Relaxed structures from a DFT study of the Si vacancy at the C core of the basal 30° Shockley partial in SiC (P63mc)

They can include metastable forms and reference structures, such as a clean host or a free molecule. Learned potentials proposed many of the starting structures, and made any amorphous part.

The defect in the dipole's cell (C448Si447), relaxed in r2SCAN:
895
Lattice="19.1785 -20.1684 -0.681 18.2296 20.1684 0.7312 0 0 12.3107" pbc="T T T"
Si 20.818 -2.2 0.13
C 15.396 -0.33 0.075
C 17.27 -17.957 0.193
Si 20.835 -17.333 0.196
C 20.888 -15.443 0.249
C 20.896 -5.353 0.24
Si 19.105 -4.729 0.226
C 19.052 -2.834 0.154
C 24.432 -2.8 0.183
Si 15.494 -2.219 0.187
Si 26.208 -2.137 0.196
C 15.552 -15.434 0.286
Si 19.113 -14.809 0.26
C 19.141 -12.913 0.291
C 24.503 -12.93 0.313
Si 15.585 -12.288 0.325
Si 20.926 -12.29 0.291
C 15.592 -10.404 0.325
C 20.932 -10.398 0.302
Si 17.369 -9.772 0.302
Si 22.714 -9.763 0.323
C 17.362 -7.879 0.283
C 22.706 -7.861 0.316
Si 15.582 -7.261 0.298
Si 20.918 -7.244 0.282
C 15.562 -5.375 0.27
Si 13.78 -4.757 0.311
Si 24.473 -4.697 0.277
C 13.743 -2.861 0.266
C 13.806 -12.904 0.366
C 10.257 -10.391 0.431
C 26.288 -10.405 0.383
Si 12.036 -9.774 0.378
Si 28.071 -9.769 0.45
C 12.032 -7.892 0.357
Si 10.254 -7.282 0.421
Si 26.285 -7.212 0.391
C 10.252 -5.396 0.431
C 26.28 -5.3 0.358
C 28.066 -7.856 0.476
Si 8.487 -4.78 0.521
Si 29.895 -4.699 0.544
C 31.673 -5.351 0.598
C 8.357 -2.938 0.604
C 29.94 -2.802 0.604
Si 8.682 0.192 0.558
C 3.224 -2.844 0.672
Si 5.006 -2.222 0.662
Si 31.753 -2.192 0.691
C 5.077 -0.328 0.751
C 31.88 -0.297 0.838
Si 3.326 0.311 0.78
Si 35.421 0.321 0.839
Si 30.142 0.344 0.911
C 3.426 2.202 0.874
Si 7.058 2.772 0.934
C 8.859 2.085 0.98
C 30.202 2.242 1.026
Si 33.739 2.845 0.962
C 7.095 4.675 0.993
Si 5.306 5.333 0.963
Si 7.112 7.858 1.039
Si 28.48 2.971 1.143
Si 10.697 5.293 1.117
Si 32.017 5.375 1.071
C 10.69 7.209 1.121
C 28.491 4.827 1.164
Si 26.71 5.42 1.242
C 26.709 7.298 1.235
Si 12.472 7.852 1.203
Si 28.488 7.904 1.175
C 12.465 9.752 1.215
Si 24.927 10.4 1.233
C 24.93 12.281 1.231
Si 12.472 12.922 1.249
C 24.999 2.252 1.315
Si 12.523 2.78 1.347
C 12.497 4.679 1.253
C 23.183 4.753 1.322
Si 16.078 5.35 1.325
Si 21.405 5.373 1.342
C 16.053 7.246 1.282
C 21.385 7.265 1.31
Si 17.829 7.876 1.304
Si 23.154 7.897 1.287
C 17.818 9.765 1.294
C 23.15 9.777 1.27
Si 14.249 10.389 1.262
Si 19.597 10.399 1.296
C 14.253 12.29 1.283
C 19.604 12.293 1.305
Si 17.828 12.915 1.312
Si 23.16 12.91 1.278
C 17.853 14.805 1.344
C 23.177 14.793 1.311
Si 16.081 15.438 1.341
Si 21.413 15.432 1.344
Si 25.074 0.352 1.436
C 14.338 2.184 1.415
C 19.707 2.216 1.425
Si 17.919 2.837 1.423
Si 23.224 2.865 1.371
C 17.866 4.726 1.356
C 16.132 17.334 1.403
Si 17.923 17.964 1.421
C 23.343 -0.298 1.524
Si 19.807 0.32 1.531
C 18.002 19.859 1.498
C 18.059 -0.322 1.568
Si 14.445 0.292 1.585
C 19.931 -17.959 1.721
Si 18.167 -17.329 1.74
C 16.393 -2.847 1.725
C 21.73 -2.823 1.692
Si 18.15 -2.211 1.681
Si 23.501 -2.182 1.687
C 12.638 -0.362 1.669
C 18.215 -15.439 1.794
Si 16.446 -14.805 1.825
Si 21.793 -14.816 1.797
C 21.819 -12.917 1.828
Si 18.252 -12.29 1.835
Si 23.607 -12.295 1.849
C 18.26 -10.402 1.839
Si 20.038 -9.768 1.837
C 14.695 -7.884 1.846
C 20.03 -7.872 1.823
Si 18.247 -7.253 1.815
C 18.224 -5.365 1.778
C 23.581 -5.335 1.818
Si 16.44 -4.74 1.79
Si 21.782 -4.718 1.773
C 27.207 -2.721 1.815
Si 12.782 -2.237 1.76
C 16.471 -12.913 1.855
Si 12.924 -12.275 1.916
C 12.927 -10.398 1.908
C 23.61 -10.397 1.867
Si 14.703 -9.773 1.867
Si 25.394 -9.761 1.912
C 25.387 -7.849 1.919
Si 12.914 -7.272 1.885
Si 23.597 -7.231 1.86
C 12.894 -5.392 1.866
Si 27.191 -4.655 1.903
Si 9.365 -9.775 1.978
C 9.363 -7.898 1.966
Si 7.589 -7.28 2.033
Si 28.965 -7.224 2.033
Si 11.105 -4.781 1.968
C 7.597 -5.409 2.064
C 28.975 -5.318 2.051
Si 5.84 -4.751 2.119
C 11.102 -2.926 2.109
Si 29.052 -2.16 2.144
Si 32.581 -4.722 2.161
C 5.864 -2.856 2.188
C 32.632 -2.825 2.229
Si 7.659 -2.252 2.167
Si 2.349 -2.209 2.221
C 7.835 -0.369 2.195
Si 34.432 -2.201 2.269
C 2.42 -0.314 2.296
Si 0.667 0.318 2.318
Si 6.029 0.285 2.277
Si 27.635 0.55 2.347
C 34.521 -0.306 2.367
Si 32.762 0.329 2.403
C 6.128 2.172 2.443
Si 4.345 2.818 2.429
C 29.274 -0.294 2.455
C 32.845 2.219 2.497
C 4.396 4.711 2.487
Si 9.782 2.717 2.611
Si 31.092 2.861 2.567
C 9.791 4.639 2.62
C 31.125 4.75 2.616
Si 8.002 5.305 2.556
C 8.008 7.219 2.583
C 27.62 2.368 2.706
Si 29.37 5.418 2.696
C 29.377 7.296 2.706
Si 9.793 7.848 2.65
C 9.787 9.754 2.678
Si 11.569 10.392 2.745
Si 25.852 2.918 2.825
C 25.828 4.791 2.799
Si 13.395 5.327 2.794
Si 24.055 5.397 2.845
C 13.376 7.229 2.757
C 18.722 7.255 2.849
C 24.043 7.282 2.823
Si 15.155 7.865 2.809
Si 20.494 7.885 2.847
Si 25.818 7.903 2.78
C 15.144 9.759 2.807
C 20.486 9.771 2.833
C 25.815 9.777 2.764
Si 16.926 10.394 2.83
Si 22.263 10.403 2.814
C 11.569 12.3 2.772
C 16.932 12.291 2.845
C 22.268 12.291 2.818
Si 15.153 12.915 2.832
Si 20.496 12.915 2.845
C 11.607 2.129 2.889
C 22.357 2.23 2.929
Si 15.238 2.821 2.943
C 15.191 4.711 2.862
C 20.528 4.736 2.892
Si 18.746 5.361 2.888
C 15.178 14.807 2.864
C 20.517 14.802 2.877
Si 18.75 15.436 2.892
C 18.795 17.33 2.949
C 26.054 -0.247 2.989
Si 22.446 0.335 3.044
C 17.037 2.205 2.97
Si 20.578 2.847 2.95
C 15.396 -0.336 3.118
C 20.699 -0.312 3.089
Si 17.146 0.309 3.08
C 19.049 -2.834 3.234
Si 15.479 -2.224 3.243
Si 20.814 -2.2 3.209
C 17.27 -17.957 3.27
Si 20.836 -17.333 3.272
C 20.888 -15.442 3.326
Si 19.114 -14.809 3.337
C 15.559 -5.376 3.343
C 20.895 -5.354 3.319
Si 19.103 -4.729 3.305
C 13.721 -2.869 3.312
C 24.448 -2.788 3.259
Si 26.236 -2.118 3.279
Si 11.78 0.247 3.282
C 15.553 -15.434 3.363
C 13.806 -12.904 3.443
C 19.141 -12.914 3.368
C 24.5 -12.924 3.391
Si 15.585 -12.288 3.402
Si 20.926 -12.29 3.368
C 15.592 -10.404 3.401
C 20.932 -10.398 3.379
Si 17.369 -9.772 3.379
Si 22.714 -9.764 3.4
C 12.032 -7.896 3.437
C 17.361 -7.879 3.359
C 22.705 -7.863 3.394
Si 15.581 -7.261 3.375
Si 20.917 -7.245 3.36
C 26.283 -5.3 3.434
Si 13.774 -4.76 3.379
Si 24.479 -4.69 3.354
C 10.255 -10.39 3.51
C 26.288 -10.404 3.46
Si 12.037 -9.776 3.455
Si 28.071 -9.769 3.527
Si 10.248 -7.298 3.499
Si 26.285 -7.212 3.468
C 10.237 -5.438 3.513
C 28.067 -7.856 3.553
Si 8.472 -4.8 3.603
Si 29.894 -4.7 3.626
Si 10.201 -2.32 3.63
C 31.672 -5.351 3.676
C 8.457 -2.926 3.686
C 3.214 -2.845 3.747
C 29.936 -2.804 3.694
Si 4.991 -2.221 3.737
Si 31.748 -2.187 3.776
C 5.082 -0.327 3.795
Si 3.328 0.312 3.836
Si 8.591 0.264 3.841
C 31.86 -0.293 3.934
Si 35.423 0.321 3.917
C 3.428 2.202 3.948
Si 30.102 0.352 4.006
Si 7.036 2.802 4.021
Si 33.74 2.846 4.039
Si 5.3 5.342 4.042
C 8.812 2.138 4.082
C 30.205 2.24 4.11
C 7.082 4.694 4.073
Si 32.018 5.375 4.148
Si 7.111 7.859 4.116
C 10.21 -0.508 4.166
Si 28.475 2.928 4.23
C 28.486 4.803 4.246
Si 10.7 5.294 4.191
C 10.691 7.21 4.197
C 12.503 4.686 4.324
Si 26.712 5.415 4.32
C 26.709 7.294 4.312
Si 12.473 7.851 4.28
Si 28.487 7.906 4.253
C 12.465 9.752 4.292
C 23.149 9.776 4.348
Si 14.249 10.389 4.339
Si 24.926 10.398 4.311
C 24.928 12.279 4.31
Si 12.472 12.922 4.326
C 24.999 2.261 4.39
Si 12.538 2.794 4.417
Si 23.225 2.866 4.446
C 17.865 4.725 4.433
C 23.182 4.754 4.399
Si 16.077 5.348 4.401
Si 21.405 5.373 4.419
C 16.052 7.245 4.359
C 21.384 7.265 4.388
Si 17.828 7.876 4.381
Si 23.154 7.896 4.364
C 17.818 9.765 4.371
Si 19.597 10.399 4.373
C 14.253 12.291 4.361
C 19.604 12.292 4.383
Si 17.828 12.915 4.39
Si 23.159 12.908 4.354
C 17.853 14.805 4.422
C 23.173 14.791 4.385
Si 16.082 15.438 4.419
Si 21.409 15.431 4.42
Si 25.113 0.369 4.497
C 14.357 2.19 4.488
C 19.704 2.215 4.503
Si 17.916 2.835 4.5
C 16.133 17.333 4.48
Si 17.922 17.964 4.499
C 18.039 -0.321 4.646
C 23.364 -0.289 4.584
Si 19.796 0.319 4.609
C 18.003 19.859 4.576
C 12.842 -0.369 4.734
Si 14.533 0.296 4.651
C 19.933 -17.96 4.798
Si 18.167 -17.33 4.817
Si 21.784 -4.717 4.849
C 16.375 -2.843 4.798
C 21.734 -2.82 4.766
Si 18.139 -2.21 4.755
Si 23.506 -2.174 4.759
C 18.216 -15.44 4.872
Si 16.446 -14.805 4.903
Si 21.789 -14.811 4.876
C 16.47 -12.912 4.933
C 21.817 -12.913 4.906
Si 18.251 -12.289 4.912
Si 23.606 -12.294 4.928
C 18.259 -10.401 4.917
C 23.61 -10.396 4.946
Si 14.707 -9.777 4.945
Si 20.038 -9.768 4.915
C 14.704 -7.893 4.924
C 20.028 -7.871 4.901
Si 18.245 -7.252 4.893
Si 23.598 -7.231 4.935
C 12.924 -5.419 4.945
C 18.22 -5.363 4.855
C 23.583 -5.335 4.892
Si 16.432 -4.738 4.866
C 27.198 -2.731 4.896
Si 12.865 -2.264 4.869
Si 12.924 -12.274 4.993
C 12.928 -10.397 4.987
Si 25.394 -9.76 4.99
C 25.388 -7.848 4.996
Si 12.928 -7.287 4.962
Si 11.149 -4.843 5.028
Si 27.188 -4.658 4.981
C 11.161 -3.012 5.043
Si 9.364 -9.774 5.061
C 9.361 -7.897 5.053
Si 7.586 -7.281 5.113
Si 28.965 -7.226 5.111
C 7.585 -5.409 5.144
C 28.973 -5.322 5.13
Si 5.825 -4.757 5.197
Si 32.583 -4.724 5.238
Si 7.59 -2.252 5.223
Si 29.022 -2.148 5.223
C 5.834 -2.87 5.259
C 32.637 -2.828 5.305
Si 2.35 -2.209 5.301
Si 34.434 -2.201 5.345
C 7.61 -0.357 5.295
C 2.436 -0.313 5.372
C 34.527 -0.306 5.442
Si 0.673 0.318 5.395
Si 5.925 0.304 5.37
C 29.162 -0.263 5.516
Si 32.774 0.331 5.472
C 6.1 2.189 5.524
Si 4.332 2.832 5.51
C 32.849 2.221 5.574
Si 31.097 2.863 5.641
C 4.388 4.721 5.565
Si 8.003 5.31 5.634
Si 9.8 2.741 5.682
C 9.797 4.653 5.699
C 31.127 4.752 5.693
C 8.008 7.222 5.661
Si 9.793 7.848 5.728
C 27.591 2.372 5.779
Si 29.372 5.421 5.765
C 13.375 7.229 5.836
C 29.377 7.297 5.781
C 9.787 9.755 5.755
C 25.815 9.777 5.842
Si 11.57 10.392 5.822
C 11.569 12.3 5.85
C 10.241 -0.512 5.903
C 11.639 2.155 5.948
Si 25.838 2.929 5.9
C 15.191 4.713 5.943
C 25.822 4.798 5.879
Si 13.394 5.327 5.874
Si 24.051 5.4 5.923
C 18.722 7.255 5.927
C 24.042 7.284 5.901
Si 15.154 7.865 5.886
Si 20.494 7.885 5.925
Si 25.817 7.903 5.857
C 15.144 9.759 5.884
C 20.486 9.771 5.911
Si 16.926 10.394 5.908
Si 22.263 10.402 5.892
C 16.932 12.291 5.923
C 22.269 12.291 5.897
Si 15.153 12.915 5.91
Si 20.496 12.915 5.923
C 15.179 14.807 5.942
C 25.948 -0.285 6.046
C 22.361 2.23 6.006
Si 15.238 2.824 6.023
Si 20.58 2.847 6.026
C 20.529 4.736 5.969
Si 18.747 5.361 5.964
C 20.518 14.802 5.956
Si 18.75 15.436 5.971
C 18.796 17.331 6.029
Si 22.458 0.335 6.111
Si 27.59 0.554 6.142
C 17.037 2.207 6.052
C 15.397 -0.33 6.229
C 20.708 -0.311 6.16
Si 11.869 0.266 6.188
Si 17.147 0.312 6.177
C 17.269 -17.957 6.348
C 19.051 -2.834 6.305
C 24.432 -2.8 6.338
Si 15.49 -2.219 6.338
Si 20.817 -2.2 6.283
Si 20.833 -17.332 6.351
C 15.552 -15.434 6.442
C 20.886 -15.441 6.404
Si 19.113 -14.808 6.415
C 19.141 -12.913 6.446
Si 20.925 -12.289 6.446
C 17.361 -7.879 6.439
Si 20.918 -7.244 6.437
C 15.561 -5.375 6.424
C 20.896 -5.353 6.395
Si 19.104 -4.729 6.38
Si 24.473 -4.697 6.432
C 13.741 -2.861 6.42
Si 26.208 -2.137 6.351
C 13.806 -12.903 6.522
C 24.501 -12.926 6.468
Si 15.585 -12.288 6.481
C 15.592 -10.403 6.481
C 20.932 -10.398 6.457
C 26.288 -10.403 6.538
Si 12.036 -9.773 6.534
Si 17.369 -9.772 6.457
Si 22.714 -9.762 6.478
C 12.032 -7.891 6.515
C 22.706 -7.861 6.471
Si 15.581 -7.26 6.453
Si 26.285 -7.212 6.546
C 26.28 -5.3 6.513
Si 13.78 -4.754 6.465
Si 10.242 -2.313 6.505
C 10.257 -10.391 6.589
Si 28.071 -9.768 6.605
C 28.067 -7.856 6.632
Si 10.251 -7.284 6.582
C 10.247 -5.412 6.591
Si 8.477 -4.784 6.666
Si 29.895 -4.699 6.699
C 8.481 -2.904 6.71
Si 8.661 0.252 6.743
C 31.673 -5.351 6.753
C 3.216 -2.845 6.83
C 29.94 -2.802 6.759
Si 4.992 -2.221 6.818
Si 31.754 -2.192 6.846
C 5.066 -0.326 6.905
Si 3.32 0.313 6.934
C 31.88 -0.297 6.993
Si 35.42 0.321 6.995
C 3.423 2.204 7.029
Si 30.142 0.344 7.066
C 8.846 2.117 7.14
Si 7.048 2.789 7.091
Si 33.739 2.845 7.118
C 7.089 4.686 7.149
Si 5.302 5.339 7.119
C 30.202 2.242 7.182
Si 32.017 5.375 7.226
Si 7.112 7.861 7.194
Si 28.48 2.971 7.298
C 28.491 4.827 7.32
Si 10.699 5.299 7.273
C 10.691 7.213 7.276
Si 28.488 7.904 7.332
C 12.499 4.686 7.407
Si 26.71 5.42 7.398
C 16.053 7.247 7.437
C 26.708 7.297 7.39
Si 12.473 7.853 7.358
Si 23.154 7.897 7.442
C 12.465 9.754 7.37
C 17.819 9.766 7.449
C 23.149 9.776 7.426
Si 14.249 10.39 7.417
Si 24.926 10.399 7.39
C 14.253 12.291 7.439
C 24.928 12.28 7.391
Si 12.473 12.923 7.404
Si 23.158 12.908 7.435
C 24.999 2.252 7.471
Si 12.528 2.791 7.498
Si 23.224 2.865 7.526
C 17.867 4.727 7.51
C 23.183 4.753 7.478
Si 16.079 5.351 7.478
Si 21.405 5.373 7.497
C 21.384 7.265 7.466
Si 17.829 7.877 7.459
Si 19.597 10.399 7.451
C 19.604 12.293 7.461
Si 17.828 12.915 7.468
C 17.853 14.805 7.5
C 23.172 14.791 7.469
Si 16.081 15.438 7.497
Si 21.409 15.431 7.501
Si 25.073 0.352 7.591
C 14.345 2.193 7.57
C 19.709 2.216 7.58
Si 17.921 2.838 7.577
C 16.132 17.334 7.559
Si 17.922 17.964 7.577
C 18.064 -0.321 7.72
C 23.342 -0.297 7.679
Si 14.462 0.302 7.741
Si 19.81 0.321 7.684
C 18.002 19.859 7.653
C 21.729 -2.823 7.846
Si 18.154 -2.209 7.832
Si 23.5 -2.182 7.842
C 12.675 -0.348 7.827
C 19.93 -17.959 7.877
Si 18.166 -17.328 7.895
C 18.215 -15.439 7.949
C 18.226 -5.365 7.932
Si 16.442 -4.739 7.944
Si 21.781 -4.718 7.928
C 16.401 -2.846 7.874
Si 16.446 -14.805 7.98
Si 21.791 -14.814 7.952
C 16.471 -12.912 8.011
C 21.818 -12.915 7.983
Si 18.252 -12.289 7.99
Si 23.606 -12.293 8.005
C 18.26 -10.401 7.995
C 23.61 -10.396 8.023
Si 14.702 -9.77 8.023
Si 20.038 -9.768 7.993
C 14.693 -7.879 8.002
C 20.03 -7.872 7.978
Si 12.912 -7.262 8.041
Si 18.247 -7.253 7.97
Si 23.597 -7.23 8.015
C 12.892 -5.373 8.024
C 23.581 -5.335 7.973
C 27.207 -2.722 7.971
Si 12.831 -2.231 7.953
Si 12.924 -12.274 8.071
C 12.927 -10.396 8.064
Si 9.365 -9.772 8.137
Si 25.394 -9.76 8.068
C 9.363 -7.894 8.128
C 25.388 -7.848 8.074
Si 11.112 -4.747 8.111
Si 27.191 -4.655 8.058
C 11.065 -2.818 8.11
Si 7.59 -7.273 8.189
Si 28.966 -7.224 8.189
C 7.599 -5.396 8.218
C 28.975 -5.318 8.206
Si 5.838 -4.749 8.273
Si 32.581 -4.722 8.317
C 5.874 -2.855 8.33
Si 7.66 -2.255 8.285
Si 29.052 -2.16 8.3
C 7.809 -0.362 8.339
C 32.632 -2.825 8.385
Si 2.349 -2.208 8.38
Si 34.431 -2.201 8.424
Si 6.014 0.29 8.43
C 2.417 -0.313 8.452
C 34.521 -0.306 8.523
Si 0.665 0.319 8.474
Si 27.635 0.55 8.503
C 29.274 -0.293 8.611
Si 32.762 0.329 8.559
C 6.121 2.177 8.598
Si 4.34 2.822 8.585
C 4.393 4.714 8.642
C 32.845 2.219 8.652
Si 31.092 2.861 8.722
Si 8.001 5.311 8.712
C 8.008 7.222 8.738
Si 9.781 2.732 8.767
C 9.792 4.648 8.776
C 31.125 4.75 8.771
Si 9.793 7.849 8.806
C 9.787 9.755 8.834
C 27.62 2.369 8.861
Si 13.397 5.331 8.95
Si 29.37 5.419 8.851
C 13.376 7.232 8.913
C 29.377 7.296 8.862
Si 25.818 7.904 8.936
C 25.816 9.778 8.92
Si 11.57 10.392 8.9
C 11.57 12.3 8.928
C 11.612 2.143 9.039
Si 25.852 2.918 8.98
C 15.193 4.716 9.018
C 20.528 4.736 9.048
C 25.828 4.791 8.955
Si 18.746 5.361 9.043
Si 24.055 5.397 9.001
C 18.721 7.256 9.005
C 24.044 7.282 8.978
Si 15.155 7.866 8.964
Si 20.494 7.885 9.002
C 15.144 9.759 8.962
C 20.486 9.771 8.988
Si 16.926 10.394 8.986
Si 22.262 10.403 8.97
C 16.932 12.291 9.001
C 22.268 12.291 8.975
Si 15.153 12.915 8.988
Si 20.496 12.915 9.001
C 15.178 14.808 9.02
C 20.517 14.802 9.034
Si 18.75 15.436 9.049
C 26.054 -0.247 9.145
C 17.043 2.208 9.125
C 22.357 2.23 9.084
Si 15.245 2.828 9.097
Si 20.578 2.848 9.105
C 18.796 17.33 9.107
C 20.7 -0.311 9.244
Si 17.159 0.313 9.234
Si 22.447 0.335 9.199
C 15.418 -0.33 9.271
C 17.27 -17.957 9.425
Si 20.835 -17.333 9.427
C 19.051 -2.833 9.389
C 24.448 -2.788 9.415
Si 15.507 -2.219 9.4
Si 20.815 -2.199 9.365
Si 26.236 -2.118 9.435
Si 11.812 0.266 9.412
C 15.553 -15.434 9.519
C 20.888 -15.442 9.482
Si 19.113 -14.809 9.493
C 19.141 -12.913 9.524
C 24.499 -12.923 9.546
Si 20.925 -12.29 9.524
C 20.932 -10.398 9.535
Si 17.369 -9.772 9.534
C 17.362 -7.879 9.515
C 22.705 -7.863 9.549
Si 15.583 -7.26 9.531
Si 20.918 -7.245 9.516
C 15.564 -5.375 9.499
C 20.896 -5.354 9.474
Si 13.785 -4.753 9.539
Si 19.104 -4.729 9.46
Si 24.479 -4.69 9.509
C 13.765 -2.862 9.467
C 13.807 -12.903 9.599
Si 15.585 -12.287 9.557
C 15.592 -10.403 9.556
C 26.288 -10.404 9.616
Si 12.037 -9.772 9.61
Si 22.714 -9.764 9.556
C 12.033 -7.889 9.592
Si 26.285 -7.212 9.623
C 26.282 -5.3 9.589
C 10.257 -10.388 9.666
Si 28.071 -9.769 9.682
C 28.067 -7.856 9.709
Si 10.255 -7.277 9.651
C 10.251 -5.402 9.664
C 31.672 -5.351 9.831
Si 8.482 -4.78 9.756
Si 29.893 -4.7 9.782
C 8.481 -2.903 9.815
C 29.936 -2.804 9.849
Si 10.219 -2.275 9.76
C 3.226 -2.844 9.903
Si 5.007 -2.22 9.887
Si 31.748 -2.187 9.931
C 5.078 -0.326 9.948
Si 3.326 0.312 9.992
Si 8.57 0.282 9.966
C 31.86 -0.293 10.089
Si 35.423 0.321 10.073
C 3.426 2.202 10.104
Si 30.102 0.352 10.161
C 8.805 2.149 10.229
Si 7.031 2.808 10.174
Si 33.74 2.846 10.195
C 7.08 4.698 10.228
Si 5.298 5.345 10.197
C 10.213 -0.452 10.278
C 30.205 2.24 10.266
Si 10.7 5.296 10.349
Si 32.018 5.375 10.303
Si 7.111 7.86 10.272
Si 28.475 2.928 10.385
C 28.486 4.803 10.401
C 10.691 7.211 10.353
Si 12.473 7.852 10.436
Si 28.487 7.908 10.409
C 12.465 9.753 10.448
C 24.999 2.261 10.545
C 12.505 4.689 10.48
Si 26.713 5.415 10.476
C 16.052 7.246 10.515
C 21.384 7.265 10.543
C 26.71 7.295 10.468
Si 17.828 7.876 10.537
Si 23.154 7.897 10.519
C 17.818 9.765 10.527
C 23.15 9.777 10.503
Si 14.249 10.39 10.495
Si 19.597 10.399 10.529
Si 24.927 10.402 10.466
C 14.253 12.291 10.517
C 19.604 12.292 10.539
C 24.93 12.284 10.465
Si 12.472 12.922 10.482
Si 17.828 12.915 10.546
Si 23.16 12.911 10.51
C 23.177 14.794 10.542
C 14.366 2.198 10.64
Si 12.543 2.798 10.57
Si 23.225 2.866 10.601
C 17.865 4.726 10.59
C 23.182 4.754 10.555
Si 16.077 5.349 10.558
Si 21.405 5.374 10.574
C 17.853 14.804 10.578
Si 16.082 15.438 10.575
Si 21.413 15.432 10.577
C 16.133 17.333 10.636
C 23.363 -0.289 10.74
Si 25.113 0.369 10.652
C 19.705 2.216 10.66
Si 17.918 2.836 10.657
Si 17.923 17.964 10.655
C 18.003 19.859 10.733
C 18.044 -0.319 10.804
Si 14.557 0.308 10.798
Si 19.799 0.32 10.766
C 21.734 -2.82 10.922
Si 18.146 -2.209 10.915
Si 23.506 -2.174 10.915
C 12.874 -0.352 10.866
C 19.934 -17.96 10.954
Si 18.167 -17.33 10.973
C 18.216 -15.44 11.027
Si 21.79 -14.812 11.031
Si 18.246 -7.252 11.048
C 18.222 -5.364 11.011
C 23.583 -5.335 11.047
Si 16.437 -4.737 11.023
Si 21.784 -4.717 11.005
C 11.261 -2.993 11.045
C 16.386 -2.841 10.96
Si 12.913 -2.234 11.018
Si 16.446 -14.805 11.058
C 16.471 -12.912 11.088
C 21.818 -12.914 11.061
Si 12.924 -12.274 11.148
Si 18.252 -12.29 11.068
Si 23.606 -12.295 11.084
C 12.928 -10.396 11.141
C 18.259 -10.401 11.072
C 23.61 -10.397 11.102
Si 14.707 -9.776 11.1
Si 20.038 -9.768 11.071
Si 25.394 -9.76 11.146
C 14.705 -7.892 11.079
C 20.029 -7.872 11.056
Si 12.929 -7.282 11.118
Si 23.598 -7.231 11.091
C 12.927 -5.414 11.102
Si 27.188 -4.658 11.137
C 27.197 -2.731 11.052
Si 9.367 -9.769 11.213
C 9.366 -7.888 11.202
C 25.388 -7.848 11.152
Si 11.157 -4.807 11.194
Si 7.59 -7.274 11.266
Si 28.965 -7.226 11.267
C 7.598 -5.401 11.295
C 28.973 -5.322 11.285
Si 5.838 -4.753 11.353
Si 32.583 -4.724 11.393
C 5.864 -2.866 11.414
Si 7.644 -2.233 11.37
Si 29.022 -2.148 11.379
C 7.611 -0.353 11.431
C 32.637 -2.828 11.46
Si 2.357 -2.209 11.456
Si 34.434 -2.201 11.501
C 2.438 -0.313 11.529
Si 5.926 0.302 11.522
C 34.527 -0.306 11.598
Si 0.675 0.317 11.552
Si 32.774 0.331 11.628
C 29.162 -0.263 11.672
C 6.101 2.186 11.677
C 32.849 2.221 11.729
Si 4.333 2.831 11.665
C 4.389 4.72 11.72
C 10.262 -0.374 11.842
Si 9.8 2.729 11.834
Si 31.097 2.863 11.796
C 31.127 4.752 11.848
Si 8.004 5.307 11.789
C 8.009 7.219 11.816
C 27.591 2.373 11.934
C 9.798 4.646 11.853
Si 29.372 5.421 11.92
C 29.378 7.297 11.935
Si 9.793 7.847 11.884
C 9.787 9.754 11.911
C 25.822 4.798 12.034
Si 13.394 5.325 12.032
C 13.374 7.228 11.992
Si 15.154 7.865 12.043
Si 25.818 7.905 12.012
C 15.144 9.758 12.04
C 25.817 9.78 11.996
Si 11.569 10.392 11.978
Si 22.263 10.404 12.047
C 11.569 12.299 12.005
C 11.643 2.15 12.098
Si 25.838 2.929 12.055
C 15.19 4.713 12.101
C 20.529 4.736 12.125
Si 18.747 5.361 12.121
Si 24.052 5.401 12.078
C 18.722 7.255 12.083
C 24.043 7.285 12.056
Si 20.495 7.885 12.08
C 20.487 9.771 12.066
Si 16.926 10.394 12.063
C 16.932 12.29 12.079
C 22.269 12.293 12.052
Si 15.153 12.915 12.066
Si 20.497 12.916 12.078
C 15.179 14.806 12.098
C 20.519 14.803 12.111
Si 18.751 15.437 12.126
C 25.948 -0.285 12.201
C 17.037 2.207 12.208
C 22.361 2.23 12.162
Si 15.238 2.824 12.18
Si 20.58 2.847 12.183
C 18.8 17.331 12.183
C 20.708 -0.311 12.317
Si 11.903 0.245 12.322
Si 17.147 0.312 12.335
Si 22.458 0.335 12.267
Si 27.59 0.554 12.297
